Relaxed structures: P63/mmc CrSb(10-11) on Fm-3m TiN(100)

1 cell of CrSb(10-11) on 3 of TiN(100), with [1-210] along [001]; the film is strained by +1.7% and −3.5% in the plane and +0.9% along its normal. The learned potential PET-MAD placed the film on the substrate, for up to three pairs of terminations. DFT then relaxed up to 6 Å on each side of the interface, with the rest of the substrate held and the rest of the film rigid, and the same atoms of each slab alone.

The strained slab of P63/mmc CrSb(10-11) alone (8 Cr and 8 Sb atoms), relaxed in r2SCAN+rVV10:
16
Lattice="2.9929 2.9929 0 -5.9858 2.9929 0 0 0 24" pbc="T T F"
Cr 1.42 1.562 6.696
Sb -0.269 3.252 7.845
Cr -2.973 2.962 8.173
Sb -2.691 5.672 8.289
Cr -1.385 1.377 9.592
Sb -3.046 3.039 10.968
Cr -2.787 5.772 11.094
Sb 0.466 2.518 11.351
Cr -1.225 4.212 12.634
Sb -2.909 5.896 13.902
Cr 0.345 2.641 14.155
Sb -2.386 2.38 14.409
Cr -4.07 4.064 15.677
Sb 0.232 2.755 16.945
Cr -2.499 2.493 17.198
Sb -2.237 5.224 17.452
